Relaxed point defects in Ti3NbN4 (Pm-3m)

Each is one defect in a periodic cell, named by the atoms that it adds and removes. Nearby atoms may have rearranged, and its site needn't be the most stable one. Unless it was free, the lattice is the bulk crystal's, which may come from another functional.

Cu in place of one Ti atom (CuN36Nb9Ti26), relaxed in r2SCAN:
72
Lattice="0 -4.2852 -8.5703 -8.5703 0 4.2852 -4.2852 8.5703 0" pbc="T T T"
N -4.282 -4.279 -6.429
Ti -4.347 -2.139 -6.423
N -2.204 -2.143 -6.427
N -4.284 -0.032 -6.424
Ti -2.128 -0.033 -6.43
N -6.427 2.148 -6.42
Ti -4.282 2.086 -6.416
N -4.289 4.223 -6.427
Ti -6.41 4.322 -6.428
Nb -8.572 -4.269 -4.284
N -8.578 -2.138 -4.343
Ti -6.431 -2.137 -4.267
N -4.282 -2.14 -4.284
Ti -2.131 -2.143 -4.319
Nb -8.571 -0.016 -4.267
N -6.428 0.004 -4.285
Nb -4.286 0.01 -4.281
N -2.143 0.005 -4.283
Ti -10.713 2.146 -4.27
N -8.569 2.136 -4.277
Ti -6.424 2.143 -4.286
N -4.282 2.155 -4.29
N -10.711 4.287 -4.282
Nb -8.57 4.279 -4.286
N -6.427 4.286 -4.283
Nb -4.286 4.308 -4.294
N -4.285 6.431 -4.226
Cu -8.434 -2.18 -2.152
Ti -4.278 2.139 -2.16
Ti -8.569 2.199 -2.151
N -6.345 -2.133 -2.139
Ti -6.444 -0.017 -2.141
N -4.285 -0.001 -2.139
Ti -2.137 0.009 -2.136
N -8.573 0.061 -2.139
N -10.711 2.144 -2.143
N -6.424 2.142 -2.146
N -2.139 2.145 -2.142
Ti -10.716 4.31 -2.134
N -8.568 4.322 -2.143
Ti -6.426 4.292 -2.139
N -4.281 4.291 -2.143
Ti -8.496 6.431 -2.146
N -6.395 6.438 -2.141
Ti -4.293 6.441 -2.085
Nb -8.569 -0.012 -0.005
N -6.424 0.002 0.001
Nb -4.283 0.001 0
N -2.143 0.002 0.003
N -8.572 2.142 -0.036
Ti -6.427 2.146 -0.005
N -4.282 2.146 -0.003
Ti -2.133 2.145 0.042
Ti -10.711 2.15 -0.017
N -10.713 4.288 0.003
Nb -8.57 4.283 0.002
N -6.425 4.288 0.002
Nb -4.28 4.294 0.001
Ti -10.72 6.429 -0.02
N -8.57 6.429 0.006
Ti -6.424 6.428 0.014
N -4.281 6.434 0.04
N -8.568 0.003 2.142
Ti -6.429 -0.001 2.143
Ti -8.567 2.134 2.088
N -6.458 2.137 2.144
Ti -10.711 4.286 2.139
N -8.571 4.284 2.147
Ti -6.429 4.278 2.141
N -10.714 6.43 2.146
Ti -8.571 6.436 2.164
N -10.711 4.288 4.283

Cu in place of one Nb atom (CuN36Nb8Ti27), relaxed in r2SCAN:
72
Lattice="0 -4.2852 -8.5703 -8.5703 0 4.2852 -4.2852 8.5703 0" pbc="T T T"
Ti -4.29 2.199 -6.457
Ti -6.402 4.282 -6.468
Ti -4.29 -2.139 -6.429
N -2.145 -2.14 -6.425
N -4.286 0.013 -6.432
Ti -2.141 0.005 -6.424
N -6.429 2.141 -6.429
N -4.283 4.286 -6.399
Ti -6.484 -2.172 -4.28
N -8.571 -2.114 -4.288
N -4.298 -2.147 -4.284
Ti -2.147 -2.144 -4.28
N 0 -2.143 -4.285
N -6.423 -0.005 -4.284
Nb -4.264 -0.022 -4.307
N -2.138 0.001 -4.272
Nb -8.574 0.069 -4.304
Ti -6.441 2.141 -4.28
N -4.287 2.138 -4.29
Ti -2.143 2.143 -4.285
Ti -10.753 2.168 -4.282
N -8.582 2.196 -4.289
N -10.684 4.288 -4.286
Nb -8.501 4.304 -4.288
N -6.374 4.289 -4.297
Nb -4.266 4.288 -4.216
Ti -8.568 -2.183 -2.168
N -8.574 -0.012 -2.196
Ti -10.742 4.28 -2.199
Ti -6.429 4.28 -2.156
N -6.426 -2.144 -2.142
Ti -4.285 -2.143 -2.143
Ti -6.427 0.005 -2.129
N -4.28 0.001 -2.148
Ti -2.113 0.005 -2.086
N -10.714 2.142 -2.141
Ti -8.565 2.129 -2.141
N -6.428 2.143 -2.143
N -2.141 2.144 -2.144
Ti -4.29 2.156 -2.144
N -8.576 4.284 -2.138
N -4.281 4.297 -2.089
N -6.43 6.429 -2.144
Ti -4.288 6.468 -2.117
Nb -8.589 -0.003 -0.069
N -6.481 -0.004 0.012
Nb -4.355 -0.019 0.003
N -2.171 -0.003 0.001
Cu 0 0 0
N -8.569 2.148 0.005
Ti -6.415 2.144 -0.005
N -4.273 2.089 0.004
Ti -2.102 2.117 -0.003
Nb -4.282 4.216 0.019
N -10.717 4.284 -0.013
Nb -8.592 4.307 0.022
N -6.433 4.29 -0.001
N -2.143 4.285 0
Ti -10.709 6.429 -0.005
N -8.558 6.432 -0.001
N -4.284 6.399 0.003
Ti -6.371 6.457 -0.005
N -8.573 -0.001 2.114
N -4.285 0 2.143
N -6.427 2.144 2.144
Ti -10.714 4.28 2.139
N -8.569 4.272 2.147
Ti -6.428 4.285 2.143
N -10.71 6.425 2.14
Ti -8.566 6.424 2.144
Ti -6.453 0.003 2.183
Ti -8.565 2.086 2.172

Cu in place of one N atom (CuN35Nb9Ti27), relaxed in r2SCAN:
72
Lattice="0 -4.2852 -8.5703 -8.5703 0 4.2852 -4.2852 8.5703 0" pbc="T T T"
Ti -4.265 -2.143 -6.423
N -2.192 -2.143 -6.432
N -4.287 -0.002 -6.426
Ti -2.135 0.018 -6.424
N -6.421 2.141 -6.43
Ti -4.294 2.141 -6.42
Ti -6.433 4.271 -6.434
N -4.294 4.274 -6.421
Ti -6.427 -2.146 -4.454
N -8.58 -2.145 -4.296
N -4.274 -2.137 -4.294
Ti -2.138 -2.141 -4.284
N -10.709 -0.003 -4.28
Nb -8.567 -0.005 -4.284
N -6.428 0.014 -4.297
Nb -4.288 0.004 -4.285
N -2.141 -0.003 -4.279
Ti -10.706 2.149 -4.3
N -8.561 2.143 -4.279
N -4.282 2.146 -4.284
Ti -2.147 2.136 -4.268
Ti -6.416 2.153 -4.3
Nb -12.851 4.286 -4.277
N -10.714 4.277 -4.292
Nb -8.575 4.292 -4.279
N -6.424 4.292 -4.289
Nb -4.273 4.288 -4.282
N -4.289 6.425 -4.273
Ti -8.738 -2.143 -2.136
Cu -6.425 -2.141 -2.141
N -8.577 0.01 -2.145
N -4.27 0.014 -2.146
Ti -2.131 0.018 -2.133
Ti -6.431 0.172 -2.143
N -10.715 2.092 -2.139
Ti -8.567 2.146 -2.141
Ti -4.27 2.147 -2.149
N -2.143 2.148 -2.138
N -6.419 2.197 -2.144
Ti -10.705 4.117 -2.139
N -8.556 4.28 -2.138
Ti -6.427 4.271 -2.144
N -4.277 4.291 -2.142
Ti -8.397 6.431 -2.147
N -6.372 6.432 -2.135
Ti -4.297 6.433 -2.144
Nb -8.563 -0.006 -0.005
N -6.421 0.013 0.009
Nb -4.279 0.004 -0.006
N -2.138 0.002 0.001
N -8.572 2.145 -0.004
Ti -6.427 2.141 0.018
N -4.286 2.144 -0.003
Ti -2.143 2.138 -0.011
N -10.703 4.275 0.014
Nb -8.565 4.295 0.002
N -6.425 4.292 -0.003
Nb -4.283 4.286 0.001
N -8.555 6.435 0.013
Ti -6.422 6.436 0.013
N -4.278 6.43 0.006
Ti -10.708 6.435 0.171
N -8.562 0.007 2.145
Ti -6.424 0.002 2.144
Ti -8.583 2.152 2.135
N -6.427 2.15 2.091
Ti -10.703 4.275 2.147
N -8.567 4.287 2.144
Ti -6.432 4.299 2.14
N -8.572 8.567 2.142
N -10.707 6.424 2.197
Ti -8.551 6.422 2.153

Au in place of one Ti atom (AuN36Nb9Ti26), relaxed in r2SCAN:
72
Lattice="0 -4.2852 -8.5703 -8.5703 0 4.2852 -4.2852 8.5703 0" pbc="T T T"
Ti -4.35 -2.127 -6.431
N -2.253 -2.136 -6.424
Ti -6.438 -0.017 -6.416
N -4.293 -0.041 -6.42
Ti -2.141 -0.015 -6.43
N -6.438 2.136 -6.416
Ti -4.293 2.059 -6.416
N -4.338 4.084 -6.417
Ti -6.437 4.314 -6.418
N -8.627 -2.125 -4.485
Ti -6.392 -2.128 -4.327
N -4.272 -2.145 -4.286
Ti -2.141 -2.146 -4.324
Nb -8.584 0.02 -4.275
N -6.442 -0.002 -4.281
Nb -4.298 -0.001 -4.274
N -2.149 0.008 -4.28
N -8.571 2.149 -4.276
Ti -6.424 2.131 -4.291
N -4.284 2.148 -4.283
Ti -10.718 2.155 -4.272
N -10.727 4.301 -4.268
Nb -8.578 4.281 -4.289
N -6.428 4.282 -4.284
Nb -4.287 4.295 -4.267
N -4.318 6.436 -4.117
Au -8.274 -2.227 -2.221
Ti -4.285 2.149 -2.156
N -2.152 2.146 -2.151
Ti -6.423 4.282 -2.151
N -6.166 -2.098 -2.11
Ti -6.443 0.025 -2.148
N -4.276 0.011 -2.139
Ti -2.127 0.024 -2.127
N -8.604 0.162 -2.129
N -10.715 2.142 -2.145
N -6.422 2.146 -2.145
Ti -8.559 2.216 -2.149
Ti -10.682 4.259 -2.118
N -8.559 4.329 -2.145
N -4.281 4.295 -2.131
Ti -8.455 6.422 -2.145
N -6.389 6.442 -2.128
Ti -4.311 6.446 -2.059
Nb -8.573 0.003 0.012
N -6.425 -0.002 -0.003
Nb -4.279 -0.001 -0.007
N -2.147 0.004 0.012
Nb -0.022 -0.015 -0.037
Ti -6.427 2.135 0.003
N -4.291 2.142 -0.006
Ti -2.16 2.14 0.044
Ti -10.719 2.167 -0.026
N -8.576 2.156 -0.05
N -10.718 4.3 -0.001
Nb -8.579 4.296 -0.002
N -6.429 4.29 0.004
Nb -4.275 4.285 0.007
N -2.145 4.286 -0.008
Ti -10.726 6.432 0.021
N -8.561 6.434 0.017
Ti -6.411 6.439 0.033
N -4.278 6.42 0.056
N -8.565 0.005 2.135
Ti -6.429 -0.001 2.149
N -4.292 0.004 2.137
Ti -8.574 2.133 2.061
N -6.464 2.135 2.136
Ti -10.714 4.281 2.12
N -8.575 4.282 2.142
N -10.712 6.43 2.151
Ti -8.567 6.424 2.168

Au in place of one Nb atom (AuN36Nb8Ti27), relaxed in r2SCAN:
72
Lattice="0 -4.2852 -8.5703 -8.5703 0 4.2852 -4.2852 8.5703 0" pbc="T T T"
Ti -6.414 4.288 -6.464
Ti -4.296 -2.147 -6.413
N -2.146 -2.134 -6.42
N -4.288 0.01 -6.42
Ti -2.153 0.017 -6.434
N -6.426 2.143 -6.424
Ti -4.29 2.207 -6.428
N -8.567 4.282 -6.423
N -4.299 4.303 -6.316
Ti -6.487 -2.141 -4.278
N -4.29 -2.134 -4.279
Ti -2.133 -2.127 -4.271
N -8.587 -2.029 -4.27
N -6.42 0.001 -4.281
Nb -4.263 -0.017 -4.304
N -2.146 0.008 -4.276
Nb -8.575 0.09 -4.293
Ti -10.703 2.132 -4.267
Ti -6.439 2.138 -4.287
N -4.283 2.14 -4.284
N -8.568 2.22 -4.29
Nb -8.45 4.32 -4.292
N -6.353 4.294 -4.278
N -10.527 4.328 -4.249
Nb -4.276 4.296 -4.194
Ti -8.569 -2.176 -2.152
N -8.574 0.006 -2.212
Ti -8.57 2.151 -2.153
Ti -10.732 4.293 -2.157
Ti -4.3 6.421 -2.151
N -6.424 -2.14 -2.141
Ti -6.42 -0.001 -2.124
N -4.283 0.003 -2.146
Ti -2.138 0.007 -2.077
N -6.426 2.146 -2.139
N -2.142 2.145 -2.143
N -10.717 2.154 -2.142
Ti -4.278 2.16 -2.147
N -8.561 4.291 -2.137
Ti -6.414 4.291 -2.133
N -4.275 4.287 -2.065
Ti -8.558 6.426 -2.145
N -6.425 6.436 -2.132
Nb -8.601 -0.005 -0.112
N -8.562 -2.137 0
N -6.499 -0.005 0.003
Nb -4.368 -0.007 0.009
N -2.243 0.015 0.017
Ti -10.705 2.143 -0.011
N -8.571 2.148 -0.005
Ti -6.432 2.132 0.006
N -4.288 2.074 0.008
Ti -2.106 2.134 0.004
Nb -4.273 4.175 0.034
N -10.716 4.285 -0.004
Nb -8.586 4.305 0.021
N -6.428 4.281 0.006
N -4.32 6.256 0.04
Ti -10.7 6.432 0.004
N -8.561 6.434 -0.001
Ti -6.406 6.454 0.008
N -8.613 0.032 1.968
Ti -6.413 0.018 2.131
Ti -10.711 4.291 2.134
N -8.565 4.282 2.149
Ti -6.422 4.275 2.14
Ti -8.57 6.419 2.147
Ti -8.575 2.129 2.165
N -6.435 2.143 2.15
N -10.717 6.437 2.151
Au -12.691 8.443 4.152
N -10.713 4.288 4.281

Au in place of one N atom (AuN35Nb9Ti27), relaxed in r2SCAN:
72
Lattice="0 -4.2852 -8.5703 -8.5703 0 4.2852 -4.2852 8.5703 0" pbc="T T T"
N -2.139 -0.011 -8.562
Ti -4.256 -2.145 -6.433
N -2.238 -2.148 -6.435
N -4.295 -0.005 -6.426
Ti -2.145 0.027 -6.422
N -6.42 2.14 -6.431
Ti -4.306 2.133 -6.417
Ti -6.444 4.259 -6.438
N -4.294 4.268 -6.42
Ti -6.436 -2.151 -4.569
N -8.587 -2.147 -4.296
N -4.281 -2.136 -4.297
Ti -2.139 -2.141 -4.283
Nb -8.566 -0.009 -4.28
N -6.43 0.014 -4.304
Nb -4.293 -0.002 -4.283
N -2.139 -0.008 -4.275
Ti -10.704 2.138 -4.309
N -8.558 2.145 -4.273
N -4.282 2.144 -4.284
Ti -2.152 2.125 -4.256
Ti -6.413 2.164 -4.311
Nb -12.848 4.288 -4.272
N -10.715 4.274 -4.284
Nb -8.58 4.299 -4.272
N -6.424 4.298 -4.293
Nb -4.269 4.291 -4.284
N -4.282 6.425 -4.271
Ti -6.435 0.287 -2.153
Ti -4.259 2.157 -2.152
Ti -8.282 6.442 -2.152
Ti -8.852 -2.153 -2.131
Au -6.424 -2.141 -2.141
N -8.58 0.002 -2.146
N -4.27 0.022 -2.148
Ti -2.12 0.029 -2.129
N -10.718 2.045 -2.134
Ti -8.566 2.144 -2.14
N -2.143 2.149 -2.137
N -6.415 2.244 -2.149
Ti -10.699 4.002 -2.13
N -8.554 4.286 -2.137
Ti -6.418 4.262 -2.147
N -4.269 4.295 -2.141
N -6.325 6.437 -2.132
Ti -4.307 6.435 -2.135
Nb -8.555 -0.01 -0.012
N -6.42 0.015 0.002
Nb -4.285 0.001 -0.011
N -2.139 0.002 0.001
N -8.576 2.145 -0.009
N -4.289 2.144 -0.012
Ti -2.151 2.135 -0.023
Ti -6.429 2.151 0.026
N -10.703 4.275 0.02
Nb -8.567 4.3 -0.002
N -6.425 4.3 -0.007
Nb -4.282 4.287 0.001
N -8.548 6.436 0.013
Ti -6.412 6.44 0.025
N -4.274 6.43 0.014
Ti -10.698 6.44 0.286
N -6.431 2.154 2.045
N -8.556 0.011 2.144
Ti -6.423 0.002 2.144
Ti -8.594 2.155 2.124
N -8.567 4.287 2.144
Ti -6.434 4.311 2.131
N -8.577 8.564 2.144
Ti -10.7 4.263 2.156
N -10.702 6.421 2.243
Ti -8.539 6.417 2.163

Cd in place of one Ti atom (CdN36Nb9Ti26), relaxed in r2SCAN:
72
Lattice="0 -4.2852 -8.5703 -8.5703 0 4.2852 -4.2852 8.5703 0" pbc="T T T"
Ti -4.338 -2.143 -6.424
N -2.265 -2.148 -6.431
Ti -6.425 0.005 -6.419
N -4.295 -0.033 -6.429
Ti -2.168 0.031 -6.435
N -6.429 2.136 -6.425
Ti -4.283 2.098 -6.412
N -4.286 4.169 -6.429
Ti -6.45 4.257 -6.428
N -8.572 -2.141 -4.404
Ti -6.392 -2.137 -4.304
N -4.285 -2.143 -4.285
Ti -2.178 -2.148 -4.266
Nb -8.572 0.031 -4.314
N -6.434 0.004 -4.282
Nb -4.293 -0.004 -4.292
N -2.142 0 -4.285
Ti -10.719 2.136 -4.286
Ti -6.428 2.143 -4.285
N -4.283 2.128 -4.29
N -8.572 2.157 -4.281
N -10.714 4.285 -4.285
Nb -8.562 4.289 -4.279
N -6.421 4.281 -4.288
Nb -4.284 4.254 -4.256
N -4.284 6.427 -4.166
Ti -4.283 2.15 -2.161
Ti -8.573 2.187 -2.158
Ti -6.431 4.28 -2.151
Cd -8.57 -2.143 -2.143
N -6.305 -2.137 -2.14
Ti -6.406 0.028 -2.143
N -4.277 0.001 -2.143
Ti -2.141 0.005 -2.135
N -8.569 0.116 -2.141
N -10.713 2.143 -2.143
N -6.427 2.149 -2.145
N -2.142 2.144 -2.147
Ti -10.687 4.254 -2.135
N -8.561 4.318 -2.141
N -4.285 4.296 -2.128
Ti -8.517 6.428 -2.146
N -6.398 6.43 -2.135
Ti -4.29 6.441 -2.094
Nb -8.562 0.03 0.037
N -6.424 -0.003 -0.004
Nb -4.285 0 0
N -2.147 0.003 0.004
Ti -10.707 2.149 0.001
Ti -6.428 2.133 0.002
N -4.296 2.141 -0.005
Ti -2.172 2.141 -0.017
N -8.569 2.157 -0.042
N -10.72 4.289 0.004
Nb -8.586 4.286 -0.003
N -6.428 4.285 0
Nb -4.27 4.284 0.003
Ti -10.683 6.429 0.017
N -8.56 6.43 0.005
Ti -6.427 6.437 -0.002
N -4.286 6.413 0.042
Nb -4.293 8.54 -0.037
N -8.57 0 2.143
Ti -6.429 -0.005 2.135
N -4.294 -0.001 2.143
Ti -8.566 2.13 2.094
N -6.458 2.14 2.135
Ti -10.713 4.285 2.143
N -8.57 4.274 2.128
N -10.714 6.426 2.147
Ti -8.572 6.421 2.161
N -10.706 4.282 4.281

Cd in place of one Nb atom (CdN36Nb8Ti27), relaxed in r2SCAN:
72
Lattice="0 -4.2852 -8.5703 -8.5703 0 4.2852 -4.2852 8.5703 0" pbc="T T T"
N -4.282 -4.283 -6.426
Ti -4.289 -2.134 -6.432
N -2.142 -2.138 -6.424
Ti -6.423 0.002 -6.426
N -4.281 0.004 -6.427
Ti -2.133 0.01 -6.42
N -6.423 2.14 -6.428
Ti -4.286 2.148 -6.413
Ti -6.444 4.281 -6.423
N -4.28 4.286 -6.338
Cd -8.566 -4.283 -4.284
N -8.566 -2.052 -4.286
Ti -6.427 -2.128 -4.281
N -4.283 -2.14 -4.284
Ti -2.146 -2.147 -4.276
N -10.709 0.002 -4.284
N -6.424 0.009 -4.283
Nb -4.27 -0.012 -4.298
N -2.14 0.002 -4.282
Nb -8.57 0.063 -4.304
Ti -10.705 2.125 -4.278
Ti -6.435 2.144 -4.287
N -4.282 2.144 -4.277
N -8.566 2.199 -4.284
N -10.621 4.289 -4.283
Nb -8.505 4.308 -4.287
N -6.37 4.287 -4.283
Nb -4.261 4.292 -4.222
N -8.567 0.004 -2.195
Ti -6.425 4.29 -2.152
Ti -4.287 6.425 -2.162
Ti -8.562 -2.135 -2.122
N -6.42 -2.142 -2.143
Ti -4.282 -2.141 -2.142
Ti -6.424 -0.001 -2.131
N -4.289 0.002 -2.142
Ti -2.152 0.004 -2.137
N -10.711 2.146 -2.137
Ti -8.569 2.134 -2.141
N -6.424 2.145 -2.141
N -2.138 2.143 -2.145
Ti -4.278 2.155 -2.142
Ti -10.696 4.283 -2.144
N -8.559 4.286 -2.141
N -4.282 4.285 -2.087
N -6.428 6.431 -2.14
Nb -8.587 -0.003 -0.06
N -8.567 -2.14 0.001
N -6.478 0.001 -0.001
Nb -4.344 -0.017 0.007
N -2.227 0 0
Ti -10.708 2.145 0.001
N -8.566 2.145 -0.006
Ti -6.414 2.145 0.004
N -4.284 2.09 0.001
Ti -2.146 2.164 -0.004
Nb -4.276 4.225 0.021
N -10.709 4.287 0
Nb -8.581 4.3 0.013
N -6.425 4.28 0.001
N -4.282 6.341 0.004
Ti -10.703 6.436 -0.006
N -8.565 6.43 0.001
Ti -6.42 6.416 -0.002
N -8.569 0.003 2.056
Ti -6.405 0.007 2.137
Ti -8.565 2.141 2.131
N -6.426 2.149 2.145
Ti -10.716 4.28 2.137
N -8.566 4.285 2.143
N -10.707 6.427 2.141
Ti -8.558 6.422 2.151

Cd in place of one N atom (CdN35Nb9Ti27), relaxed in r2SCAN:
72
Lattice="0 -4.2852 -8.5703 -8.5703 0 4.2852 -4.2852 8.5703 0" pbc="T T T"
Ti -4.271 -2.149 -6.429
N -2.247 -2.149 -6.436
N -4.298 -0.005 -6.43
Ti -2.143 0.015 -6.422
N -6.424 2.139 -6.432
Ti -4.306 2.14 -6.417
Ti -6.445 4.262 -6.437
N -4.295 4.27 -6.423
Ti -6.448 -2.154 -4.574
N -8.585 -2.148 -4.295
N -4.289 -2.138 -4.293
Ti -2.143 -2.143 -4.285
Nb -8.577 -0.003 -4.287
N -6.433 0.01 -4.3
Nb -4.288 0.002 -4.291
N -2.143 -0.011 -4.277
Ti -10.707 2.142 -4.3
N -8.562 2.142 -4.274
N -4.285 2.143 -4.285
Ti -2.152 2.125 -4.262
Ti -6.419 2.16 -4.308
N -10.718 4.278 -4.281
Nb -8.574 4.289 -4.281
N -6.427 4.296 -4.294
Nb -4.282 4.284 -4.279
N -4.281 6.423 -4.278
Ti -6.439 0.289 -2.163
Ti -4.264 2.146 -2.153
Ti -8.282 6.448 -2.154
Ti -8.859 -2.163 -2.131
Cd -6.428 -2.143 -2.143
N -8.578 -0.004 -2.147
N -4.276 0.015 -2.148
Ti -2.125 0.023 -2.133
N -10.721 2.038 -2.136
Ti -8.57 2.143 -2.143
N -2.147 2.147 -2.139
N -6.419 2.247 -2.149
Ti -10.701 3.996 -2.123
N -8.563 4.289 -2.138
Ti -6.427 4.271 -2.149
N -4.272 4.29 -2.14
N -6.323 6.434 -2.134
Ti -4.3 6.434 -2.142
Nb -8.566 -0.004 -0.004
N -6.423 0.008 -0.004
Nb -4.284 0.006 -0.003
N -2.143 0 0
N -8.579 2.143 -0.011
Ti -6.434 2.143 0.015
N -4.29 2.145 -0.013
Ti -2.146 2.132 -0.021
N -10.708 4.276 0.015
Nb -8.564 4.288 0.002
N -6.425 4.298 -0.005
Nb -4.285 4.285 0
N -2.145 4.272 0.005
N -8.555 6.433 0.01
Ti -6.425 6.438 0.021
N -4.28 6.425 0.013
Nb -4.287 8.564 0.003
Ti -10.693 6.439 0.289
N -6.434 2.151 2.038
N -8.559 0.009 2.143
Ti -6.428 0 2.143
Ti -8.593 2.152 2.125
Ti -10.702 4.264 2.146
N -8.57 4.285 2.143
Ti -6.438 4.306 2.14
N -8.581 8.562 2.142
N -10.707 6.419 2.247
Ti -8.547 6.419 2.16

Ga in place of one Ti atom (GaN36Nb9Ti26), relaxed in r2SCAN:
72
Lattice="0 -4.2852 -8.5703 -8.5703 0 4.2852 -4.2852 8.5703 0" pbc="T T T"
N -4.282 -4.282 -6.423
Ti -4.319 -2.145 -6.415
N -2.11 -2.141 -6.428
Ti -6.414 0.013 -6.42
N -4.282 -0.011 -6.431
Ti -2.157 0.036 -6.433
N -6.42 2.143 -6.428
Ti -4.27 2.128 -6.415
Ti -6.439 4.265 -6.431
N -4.282 4.335 -6.431
Ti -6.392 -2.135 -4.299
N -4.282 -2.141 -4.284
Ti -2.172 -2.147 -4.268
N -10.702 0.001 -4.289
Nb -8.567 0.033 -4.304
N -6.43 0.007 -4.28
Nb -4.29 -0.003 -4.295
N -2.139 0.005 -4.281
Ti -10.717 2.136 -4.298
Ti -6.424 2.145 -4.284
N -4.279 2.129 -4.29
N -8.569 2.16 -4.277
N -10.709 4.284 -4.288
Nb -8.558 4.292 -4.272
N -6.419 4.282 -4.287
Nb -4.283 4.255 -4.266
N -8.564 -2.14 -4.241
Ti -4.245 -2.136 -2.153
Ti -8.578 2.161 -2.153
Ti -4.278 2.152 -2.159
Ga -8.567 -2.139 -2.141
N -6.453 -2.141 -2.14
N -8.567 -0.046 -2.137
Ti -6.408 0.024 -2.137
N -4.281 0.001 -2.144
Ti -2.145 0.001 -2.133
N -10.709 2.145 -2.141
N -6.429 2.146 -2.14
N -2.132 2.145 -2.139
Ti -10.692 4.254 -2.134
N -8.567 4.3 -2.137
Ti -6.435 4.276 -2.147
N -4.284 4.299 -2.134
N -6.411 6.428 -2.142
Ti -4.287 6.448 -2.11
N -8.57 -2.141 -0.042
Nb -8.558 0.03 0.034
N -6.42 -0.002 -0.001
Nb -4.282 0.002 0.002
N -2.144 0.005 0.002
Ti -6.421 2.135 0.013
N -4.285 2.146 0.001
Ti -2.157 2.147 -0.013
Ti -10.702 2.154 0.015
N -8.564 2.154 -0.018
N -10.717 4.289 0.007
Nb -8.581 4.283 0
N -6.424 4.287 0.001
Nb -4.267 4.291 0.001
Ti -10.691 6.427 0.016
N -8.563 6.429 0.001
Ti -6.428 6.439 -0.011
N -4.285 6.42 0.021
Nb -4.29 8.544 -0.03
N -8.567 0.002 2.145
Ti -6.419 0.002 2.133
Ti -8.561 2.126 2.112
N -6.437 2.146 2.144
Ti -10.709 4.287 2.145
N -8.564 4.274 2.135
N -10.716 6.429 2.142
Ti -8.57 6.422 2.162

Ga in place of one Nb atom (GaN36Nb8Ti27), relaxed in r2SCAN:
72
Lattice="0 -4.2852 -8.5703 -8.5703 0 4.2852 -4.2852 8.5703 0" pbc="T T T"
N -4.289 4.284 -6.49
Ti -4.292 -2.132 -6.439
N -2.147 -2.138 -6.423
N -4.283 0.001 -6.43
Ti -2.131 0.007 -6.417
N -6.43 2.138 -6.429
Ti -4.292 2.137 -6.428
Ti -6.442 4.281 -6.421
N -8.569 -2.205 -4.282
Ti -2.153 -2.154 -4.278
Ti -6.422 -2.143 -4.278
N -4.286 -2.144 -4.287
N 0 -2.143 -4.285
Nb -8.58 0.017 -4.296
N -6.432 0 -4.282
Nb -4.279 -0.006 -4.291
N -2.141 -0.002 -4.284
Ti -10.706 2.128 -4.281
Ti -6.44 2.141 -4.288
N -4.289 2.147 -4.285
Ti -2.143 2.143 -4.285
N -8.572 2.158 -4.282
N -10.775 4.282 -4.284
Nb -8.553 4.296 -4.295
N -6.412 4.282 -4.287
Nb -4.274 4.295 -4.268
N -8.567 -0.002 -2.158
Ti -6.429 4.288 -2.155
Ti -4.289 6.421 -2.157
Ti -8.566 -2.135 -2.128
N -6.423 -2.144 -2.141
Ti -4.285 -2.143 -2.143
Ti -6.426 -0.003 -2.13
N -4.285 0.003 -2.138
Ti -2.142 0.007 -2.149
N -10.714 2.141 -2.138
Ti -8.573 2.13 -2.141
N -6.428 2.143 -2.143
N -2.141 2.144 -2.147
Ti -4.282 2.155 -2.144
Ti -10.713 4.278 -2.137
N -8.57 4.282 -2.147
N -4.288 4.287 -2.127
N -6.432 6.429 -2.144
Nb -8.582 -0.01 -0.017
N -6.443 0.003 0.002
Nb -4.302 -0.011 0.01
N -2.08 0.003 -0.001
Ga 0 0 0
N -8.567 2.138 0
Ti -6.415 2.144 0.003
N -4.283 2.127 -0.003
Ti -2.15 2.157 -0.004
N -10.715 4.287 -0.001
Nb -8.576 4.291 0.006
N -6.423 4.285 -0.003
Nb -4.276 4.268 0.011
N -2.143 4.285 0
Ti -10.703 6.439 -0.007
N -8.569 6.43 0.002
Ti -6.434 6.428 -0.007
N -4.286 6.49 -0.003
Ti -6.414 0.004 2.135
N -4.285 0 2.143
Ti -8.563 2.149 2.143
N -6.426 2.147 2.144
Ti -10.725 4.278 2.132
N -8.572 4.284 2.144
Ti -6.428 4.285 2.143
N -10.709 6.423 2.138
N -8.567 0.001 2.205
Ti -8.563 6.417 2.154
